Relaxed surfaces of CuBeSi2AlS7 (P61)

Miller indices refer to the conventional cell with roughly a = 7.1 Å, c = 35.3 Å. A slab's termination, or an adsorbate's site, needn't be the most stable one. Unless it was free, the lattice is the bulk crystal's, which may come from another functional.

A (10-10) slab (12 Al, 12 Be, 12 Cu, 84 S and 24 Si atoms), relaxed in r2SCAN with the first 54 atoms held:
144
Lattice="7.0945 0 0 0 35.3069 0 0 0 28.3547" pbc="T T F"
S 3.456 32.358 11.325
Cu 5.461 15.74 11.597
S 1.915 17.597 11.93
S 5.44 17.933 11.948
Si 2.028 15.429 12.033
Si 5.11 27.198 11.957
S 5.078 29.366 12.106
S 5.46 6.098 12.177
S 1.663 29.636 12.226
S 1.871 6.164 12.324
Cu 2.165 3.971 12.517
Si 3.591 21.313 12.885
S 3.446 23.482 12.931
Cu 4.078 9.855 13.008
S 0.038 23.712 12.966
S 6.914 0.174 13.214
S 3.764 12.048 13.166
S 3.576 0.214 13.298
S 0.143 11.943 13.279
S 1.773 20.724 13.847
S 5.363 20.754 13.926
Si 1.941 12.715 14.037
Al 1.922 18.491 14.026
Si 5.283 18.599 13.962
Al 5.264 24.375 13.974
S 5.034 26.608 14.013
S 2.013 14.869 14.088
Al 1.625 0.837 14.328
S 5.608 8.955 14.342
Si 1.606 30.368 14.318
S 1.535 32.523 14.266
Si 5.359 0.946 14.392
S 5.278 3.1 14.429
Al 5.377 6.722 14.381
S 1.775 3.07 14.508
S 3.728 17.827 15.141
S 7.066 17.867 15.057
S 3.404 29.596 15.075
S 6.878 29.701 15.189
Cu 6.564 27.509 15.346
S 0.102 5.828 15.424
S 3.509 6.058 15.388
Si 7.051 3.66 15.47
Cu 1.383 21.624 15.838
S 1.676 23.817 16.031
S 1.885 11.983 16.129
S 5.564 11.713 16.249
S 5.182 23.752 16.178
Si 1.519 33.082 16.322
S 5.201 0.279 16.407
Si 5.531 9.544 16.397
S 1.632 35.251 16.425
Cu 5.181 33.393 16.758
S 0.091 14.705 17.03
S 3.463 0.12 7.08
S 0.128 0.194 7.155
Al 5.307 0.905 8.1
S 1.986 8.95 8.101
S 5.016 32.58 8.123
Si 1.836 0.901 8.2
S 1.796 3.07 8.222
S 5.373 3.117 8.269
Si 5.059 30.582 8.639
Al 1.849 6.877 8.714
S 6.795 29.535 8.886
S 3.165 29.799 8.884
Si 3.584 3.606 9.241
S 3.727 5.822 9.211
S 7.076 5.957 9.303
Cu 3.296 27.821 9.62
S 5.251 23.911 9.812
S 1.619 23.891 9.899
S 1.98 11.743 10.064
S 5.37 11.938 10.085
Si 1.967 9.593 10.153
Si 5.066 33.192 10.228
S 5.213 0.005 10.286
S 1.717 0.322 10.281
Cu 4.788 21.889 10.26
Cu 1.661 33.452 10.615
S 3.636 14.735 10.88
S 3.315 20.494 10.901
Be 3.409 24.356 10.883
S 6.868 26.662 10.915
S 0.282 14.855 10.951
Si 7.011 24.459 10.989
S 3.737 8.836 11.055
Al 0.064 12.557 11.112
Be 3.766 12.59 11.103
Al 6.899 30.246 11.084
Be 3.478 0.919 11.189
Be 3.585 6.782 11.232
Si 0.188 6.854 11.212
S 0.168 8.985 11.19
S 3.258 26.454 11.238
Be 3.39 30.305 11.184
S 6.843 32.484 11.188
S 3.709 2.978 11.268
Be 3.642 18.564 11.443
Be 7 0.911 16.911
S 0.289 8.8 17.117
S 6.933 20.631 17.086
Be 7.057 24.436 17.123
Si 3.36 24.507 17.142
Be 0.157 12.652 17.17
S 3.799 14.831 17.166
Be 0.069 18.573 17.165
S 3.379 26.638 17.165
Al 3.484 30.21 17.243
Al 3.742 12.593 17.271
S 6.905 26.49 17.3
Be 6.876 30.244 17.252
Si 3.63 6.806 17.366
S 3.774 9.008 17.44
S 3.265 32.508 17.404
S 0.232 2.841 17.454
Be 0.138 6.703 17.472
S 7.006 32.388 17.474
Cu 1.887 15.798 17.74
Cu 5.854 4.235 18.095
Si 5.576 15.539 18.127
S 5.429 17.659 18.068
S 1.83 17.976 18.074
Si 1.581 27.246 18.201
S 1.567 29.397 18.291
S 5.272 29.591 18.27
S 1.928 6.238 18.455
S 5.39 6.257 18.543
Cu 0.251 10.167 18.735
Si 7.058 21.259 19.113
S 6.915 23.476 19.143
S 3.565 23.61 19.052
S 3.847 11.882 19.469
S 0.382 12.145 19.471
Al 1.698 24.53 19.641
Si 5.583 12.928 19.716
S 1.751 20.724 20.133
S 5.269 20.771 20.086
S 5.626 14.927 20.232
Si 1.711 18.554 20.155
Al 5.335 18.558 20.255
S 1.562 26.604 20.254
S 3.42 17.847 21.199
S 0.084 17.774 21.274

A (10-11) slab (12 Al, 12 Be, 12 Cu, 84 S and 24 Si atoms), relaxed in r2SCAN with the first 57 atoms held:
144
Lattice="7.0945 0 0 3.5473 35.8375 0 0 0 26.8224" pbc="T T F"
Si 7.051 1.804 11.2
Si 1.941 10.97 11.341
Be 3.428 28.792 11.426
Al 6.89 28.768 11.409
S 7.196 3.948 11.527
S 3.509 4.181 11.531
Cu 8.728 31.93 11.514
S 5.179 33.817 11.504
S 8.749 34.15 11.544
Si 3.591 19.639 11.68
S 2.013 13.084 11.761
Si 5.11 25.595 11.775
S 3.456 30.788 12.037
S 6.809 30.93 12.007
S 3.446 21.768 12.097
S 7.132 21.988 12.172
Al 1.922 16.663 12.321
Si 5.283 16.781 12.276
S 5.078 27.706 12.294
S 8.867 18.893 12.527
S 8.757 27.952 12.458
S 5.363 18.909 12.61
Be 3.453 34.568 12.556
S 0.145 0.754 13.015
Si 5.531 7.442 13.123
S 7.066 15.872 13.229
S 5.564 9.604 13.348
S 1.885 9.891 13.276
S 3.728 15.818 13.305
Al 5.264 22.469 13.278
Be 7.119 4.521 13.604
Si 3.753 4.609 13.57
S 5.034 24.662 13.699
S 7.33 6.589 13.808
S 3.744 6.717 14.027
Cu 5.712 1.563 14.397
S 1.913 3.718 14.428
S 6.914 33.541 14.433
Al 3.752 10.304 14.54
Be 7.213 10.332 14.531
S 3.576 33.566 14.523
S 5.418 3.757 14.583
S 7.185 12.418 14.631
Cu 8.477 19.439 14.643
Si 8.701 28.314 14.645
S 3.833 12.541 14.707
S 8.629 30.446 14.963
S 8.771 21.567 15.209
Cu 6.564 25.321 15.167
S 5.182 21.477 15.342
S 3.404 27.424 15.258
Be 7.188 16.151 15.419
S 6.878 27.508 15.388
Cu 1.914 13.316 15.509
Al 8.72 34.003 15.645
S 6.95 18.21 15.67
Si 5.359 34.099 15.727
Si 7.267 5.793 7.067
S 5.421 10.786 7.345
S 2.065 10.579 7.35
S 2.048 4.539 7.459
S 3.97 7.564 7.516
Be 3.715 5.562 7.86
Si 2.219 8.59 8.024
S 5.513 4.706 8.369
S 3.455 34.579 8.356
S 7.216 34.665 8.426
S 7.583 7.594 8.454
Al 7.193 11.284 8.462
Be 3.856 11.378 8.454
S 3.723 13.472 8.579
S 7.445 13.561 8.596
Cu 1.915 2.902 8.797
S 5.069 31.54 8.909
S 5.249 22.711 9.095
S 6.861 28.432 9.136
Si 5.107 29.477 9.072
Cu 4.803 20.641 9.204
S 8.712 22.675 9.18
S 3.197 28.671 9.177
Cu 5.554 14.339 9.442
Al 5.3 35.049 9.529
Cu 4.01 8.355 9.645
S 3.361 19.125 9.586
Cu 3.302 26.596 9.573
Si 8.921 35.098 9.628
Si 2.077 13.937 9.797
Be 3.725 17.134 9.788
S 5.358 1.411 9.99
S 1.955 16.126 10.05
S 5.547 16.431 10.188
Be 3.407 22.981 10.226
S 1.859 1.365 10.274
Si 7.009 23.061 10.35
S 3.765 10.428 10.4
S 7.251 10.349 10.501
Al 5.375 4.963 10.621
S 6.865 25.238 10.647
S 3.257 24.978 10.938
S 5.523 7.207 10.977
Si 5.067 31.744 11.081
Cu 7.674 7.14 15.936
Si 5.58 13.033 15.863
S 1.741 0.361 16.144
S 5.302 0.335 16.211
S 5.44 15.135 16.158
S 1.849 15.413 16.209
S 7.403 9.309 16.411
Si 3.36 22.045 16.428
Be 7.056 21.975 16.393
S 3.778 9.247 16.558
Al 1.982 3.854 16.714
S 3.377 24.136 16.82
Si 5.592 10.162 16.878
S 6.902 23.968 16.911
Si 8.606 30.595 17.107
Si 3.494 0.725 17.348
S 1.541 5.954 17.526
Al 3.476 27.62 17.5
Be 6.873 27.653 17.515
S 5.155 33.038 17.548
S 7.156 4.394 17.634
Cu 5.171 30.819 17.55
S 8.719 32.741 17.59
S 3.57 2.794 17.804
S 5.641 12.027 17.796
Si 7.067 18.491 17.778
Si 8.668 24.548 17.942
S 3.567 20.823 18.146
S 6.99 29.707 18.115
S 3.257 29.836 18.08
S 6.919 20.669 18.198
Be 6.962 33.663 18.217
Si 1.725 15.647 18.359
S 8.656 26.646 18.399
S 5.267 26.811 18.391
Al 5.349 15.639 18.465
S 1.764 17.793 18.688
S 5.28 17.849 18.659
Al 8.792 21.62 18.89
S 7.177 35.426 19.096
S 7.193 14.69 19.329
S 3.433 14.775 19.268
S 8.643 23.555 19.849

A (0001) slab (6 Al, 6 Be, 6 Cu, 42 S and 12 Si atoms), relaxed in r2SCAN with the first 53 atoms held:
72
Lattice="7.0945 0 0 -3.5473 6.144 0 0 0 49.1357" pbc="T T F"
S 3.312 6.113 11.92
S 3.351 0.162 12.084
S 5.034 3.236 12.054
Si -1.984 5.292 12.643
Cu -0.531 1.903 12.954
S -2.017 5.143 14.812
S 3.404 2.174 15.042
S -0.217 2.061 15.147
S 1.663 5.023 15.082
Be 6.976 0.04 15.732
Al 3.342 0.053 15.706
Si 1.606 2.931 15.814
S 3.456 5.925 17.804
S -0.286 5.978 17.938
S 1.535 2.983 17.968
Si 1.519 0.928 18.528
Cu 5.181 0.492 18.839
S 1.632 0.825 20.696
S -0.181 4.035 20.926
S 5.201 0.843 21.032
S 3.576 3.951 20.967
Al 1.625 2.921 21.59
Be 3.453 6.061 21.617
Si 5.359 2.857 21.698
S -3.403 5.956 23.689
S 1.775 2.742 23.823
S 5.278 2.821 23.853
Si -0.044 1.78 24.412
Cu 2.165 4.733 24.723
S 0.102 1.826 26.581
S 3.509 1.861 26.811
S 1.871 4.926 26.916
S -1.634 5.072 26.851
Al 5.377 2.868 27.475
Be 3.572 6.021 27.501
Si 0.205 6.07 27.583
S 0.235 0.031 29.573
S -1.487 2.908 29.707
S 0.196 5.982 29.737
Si 5.531 0.852 30.297
Cu 4.078 4.241 30.608
S 5.564 1.001 32.465
S 1.885 1.121 32.736
S 0.143 3.97 32.695
S 3.764 4.083 32.801
Be -3.428 6.104 33.386
Al 0.205 6.091 33.359
Si 1.941 3.213 33.467
S 0.091 0.219 35.458
S 3.833 0.166 35.592
S 2.013 3.161 35.622
Si 2.028 5.216 36.181
Cu -1.634 5.652 36.492
Cu -1.963 5.362 8.202
S 3.301 4.3 8.86
S -0.095 4.295 9.079
S 5.132 1.075 9.178
S 1.628 1.245 9.171
Be 6.974 0.016 9.826
Al 5.039 3.283 9.799
Si 3.292 0.138 9.915
S 1.922 5.314 38.36
S 3.738 2.107 38.585
S -0.008 2.188 38.588
S -1.649 5.305 38.672
Be 0.097 0.101 39.283
Al 1.922 3.214 39.263
Si -1.787 3.285 39.317
S -0.074 0.299 41.383
S 1.805 3.344 41.52
S -1.74 3.38 41.494
Si 3.545 4.432 41.483
